Relaxed structures: Fm-3m LuS(100) on Fm-3m MgO(100)

5 cells of LuS(100) on 8 of MgO(100), with [031] along [001]; the film is strained by −0.9% and −0.9% in the plane and +0.4% along its normal. The learned potential PET-MAD placed the film on the substrate, for up to three pairs of terminations. DFT then relaxed up to 6 Å on each side of the interface, with the rest of the substrate held and the rest of the film rigid, and the same atoms of each slab alone.

The interface (25 Lu, 72 Mg, 72 O and 25 S atoms), relaxed in r2SCAN+rVV10:
194
Lattice="5.9181 5.9181 0 -5.9181 5.9181 0 0 0 44.8" pbc="T T F"
O 1.477 1.479 7.037
O -1.482 4.438 7.037
O 1.477 4.438 7.037
O 4.436 4.438 7.037
O -1.482 7.397 7.037
O 1.477 7.398 7.037
O 4.436 7.397 7.037
O 1.477 10.357 7.037
Mg -0.003 2.959 7.053
Mg 2.956 2.959 7.053
Mg -2.962 5.918 7.053
Mg -0.003 5.918 7.053
Mg 2.956 5.918 7.053
Mg 5.915 5.918 7.053
Mg -0.003 8.877 7.053
Mg 2.956 8.877 7.053
Mg 1.477 1.479 9.141
Mg -1.482 4.439 9.141
Mg 1.477 4.439 9.141
Mg 4.436 4.439 9.141
Mg -1.482 7.397 9.141
Mg 1.477 7.397 9.141
Mg 4.436 7.397 9.141
Mg 1.477 10.357 9.141
O -0.003 2.958 9.159
O 2.956 2.959 9.159
O -2.962 5.918 9.159
O -0.003 5.918 9.159
O 2.956 5.918 9.159
O 5.915 5.918 9.159
O -0.003 8.877 9.159
O 2.956 8.877 9.159
Mg -0.002 2.959 11.235
Mg 2.957 2.959 11.235
Mg -2.961 5.918 11.235
Mg -0.002 5.918 11.235
Mg 2.957 5.918 11.235
Mg 5.916 5.918 11.235
Mg -0.002 8.877 11.235
Mg 2.957 8.877 11.235
O 1.478 1.479 11.253
O -1.481 4.438 11.253
O 1.478 4.438 11.253
O 4.437 4.438 11.253
O -1.481 7.397 11.253
O 1.478 7.397 11.253
O 4.437 7.397 11.253
O 1.478 10.356 11.253
O 0 0 13.335
Mg -1.48 1.48 13.335
Mg 1.48 1.48 13.335
O -2.959 2.959 13.335
O 0 2.959 13.335
O 2.959 2.959 13.335
Mg -4.439 4.439 13.335
Mg -1.48 4.439 13.335
Mg 1.479 4.439 13.335
Mg 4.439 4.439 13.335
O -2.959 5.918 13.335
O 0 5.918 13.335
O 2.959 5.918 13.335
Mg -1.48 7.398 13.335
Mg 1.479 7.398 13.335
O 0 8.877 13.335
Mg 0 0 15.428
O -1.48 1.48 15.428
O 1.48 1.48 15.428
Mg -2.959 2.959 15.428
Mg 0 2.959 15.428
Mg 2.959 2.959 15.428
O -4.439 4.439 15.428
O -1.48 4.439 15.428
O 1.479 4.439 15.428
O 4.439 4.439 15.428
Mg -2.959 5.918 15.428
Mg 0 5.918 15.428
Mg 2.959 5.918 15.428
O -1.48 7.398 15.428
O 1.479 7.398 15.428
Mg 0 8.877 15.428
O 0 0 17.52
Mg -1.48 1.48 17.52
Mg 1.48 1.48 17.52
O -2.959 2.959 17.52
O 0 2.959 17.52
O 2.959 2.959 17.52
Mg -4.439 4.439 17.52
Mg -1.48 4.439 17.52
Mg 1.479 4.439 17.52
Mg 4.439 4.439 17.52
O -2.959 5.918 17.52
O 0 5.918 17.52
O 2.959 5.918 17.52
Mg -1.48 7.398 17.52
Mg 1.479 7.398 17.52
O 0 8.877 17.52
O 1.479 1.479 19.607
Mg -2.956 2.958 19.622
Mg -0.006 2.96 19.617
Mg 2.96 2.964 19.617
O -1.48 4.438 19.627
O 1.475 4.449 19.624
O 4.438 4.438 19.627
Mg -2.954 5.917 19.618
Mg -0.004 5.919 19.622
Mg 2.958 5.914 19.622
O -1.47 7.402 19.625
O 1.479 7.397 19.619
O 4.428 7.393 19.625
Mg 0.001 8.881 19.622
O 1.484 10.346 19.625
Mg -0.001 11.831 19.617
Mg 1.479 1.479 21.672
O -0.018 2.96 21.689
O 2.961 2.976 21.69
Mg -1.48 4.438 21.736
Mg 4.439 4.438 21.736
Mg 1.463 4.454 21.736
O -2.942 5.915 21.691
Mg -1.464 7.413 21.738
Mg 1.479 7.397 21.678
Mg 4.422 7.381 21.737
Mg 1.495 10.34 21.739
O -0.002 11.818 21.691
O 2.925 5.935 21.767
O 0.016 5.951 21.767
O 2.941 8.844 21.768
O 0.033 8.86 21.769
O 1.479 1.479 23.689
Mg -0.003 2.915 23.751
Mg 2.915 2.962 23.752
O -1.48 4.437 23.813
O 1.431 4.416 23.837
O 4.438 4.439 23.813
O -4.391 4.46 23.845
Mg -5.875 5.916 23.754
Mg -2.957 5.961 23.755
O 4.459 7.349 23.839
O -1.503 7.445 23.842
Mg -2.905 2.973 23.935
Mg -0.055 5.9 23.932
Mg 2.973 5.863 23.931
Mg -0.018 8.931 23.936
O 1.477 7.394 24.363
S -2.081 2.698 26.742
S 2.699 5.013 26.742
S -0.901 6.152 26.741
Lu 1.47 7.385 26.684
S 0.235 9.752 26.742
S 1.465 1.465 26.752
Lu 0.342 3.847 27.048
Lu -3.328 5.003 27.044
Lu 5.003 6.258 27.047
Lu -2.071 8.507 27.046
Lu 1.466 1.465 29.483
Lu -2.071 2.654 29.477
Lu 2.655 5.002 29.477
Lu -0.915 6.194 29.477
S 1.466 7.383 29.481
Lu 0.277 9.764 29.477
S 0.285 3.836 29.599
S -3.271 5.011 29.597
S 5.012 6.202 29.598
S -2.081 8.564 29.598
S 1.465 1.464 32.212
S -2.086 2.648 32.212
Lu 0.281 3.832 32.212
Lu -3.269 5.015 32.212
S 2.649 5.015 32.212
S -0.902 6.199 32.212
Lu 5.016 6.199 32.212
Lu 1.465 7.382 32.212
Lu -2.086 8.566 32.212
S 0.281 9.75 32.212
S 0.28 3.832 34.848
S -3.271 5.015 34.848
S 5.015 6.199 34.848
S 1.464 7.382 34.848
S -2.087 8.566 34.848
Lu 1.464 1.464 34.918
Lu -2.087 2.647 34.918
Lu 2.648 5.015 34.918
Lu -0.903 6.198 34.918
Lu 0.28 9.749 34.918
Lu 0.283 3.828 37.413
Lu -3.268 5.012 37.413
Lu 5.017 6.196 37.413
Lu 1.467 7.379 37.413
Lu -2.084 8.563 37.413
S -2.084 2.646 37.749
S 2.65 5.013 37.749
S -0.9 6.196 37.749
S -4.451 7.38 37.749
S 0.283 9.747 37.749

The strained slab of Fm-3m LuS(100) alone (25 Lu and 25 S atoms), relaxed in r2SCAN+rVV10:
50
Lattice="5.9181 5.9181 0 -5.9181 5.9181 0 0 0 25.6" pbc="T T F"
S -2.082 2.643 7.25
S 2.652 5.01 7.25
S -0.899 6.194 7.25
S -4.449 7.378 7.25
S 0.285 9.745 7.25
Lu 0.285 3.827 7.647
Lu -3.266 5.01 7.647
Lu 5.02 6.194 7.647
Lu 1.469 7.378 7.647
Lu -2.082 8.561 7.647
Lu -2.082 2.644 10.037
Lu 2.652 5.011 10.037
Lu -0.899 6.195 10.037
Lu -4.45 7.378 10.037
Lu 0.285 9.746 10.037
S 0.285 3.828 10.19
S -3.266 5.011 10.19
S 5.019 6.195 10.19
S 1.468 7.378 10.19
S -2.082 8.562 10.19
S -2.082 2.645 12.802
Lu 0.285 3.828 12.802
Lu -3.266 5.012 12.802
S 2.652 5.012 12.802
S -0.899 6.196 12.802
Lu 5.019 6.196 12.802
S -4.45 7.379 12.802
Lu 1.468 7.379 12.802
Lu -2.082 8.563 12.802
S 0.285 9.746 12.802
S 0.284 3.828 15.438
S -3.267 5.012 15.438
S 5.018 6.196 15.438
S 1.467 7.379 15.438
S -2.084 8.563 15.438
Lu -2.083 2.644 15.508
Lu 2.651 5.011 15.508
Lu -0.9 6.195 15.508
Lu -4.451 7.378 15.508
Lu 0.284 9.746 15.508
Lu 0.286 3.825 18.003
Lu -3.264 5.009 18.003
Lu 5.021 6.192 18.003
Lu 1.47 7.376 18.003
Lu -2.081 8.559 18.003
S -2.081 2.642 18.338
S 2.654 5.009 18.338
S -0.897 6.193 18.338
S -4.448 7.377 18.338
S 0.287 9.744 18.338
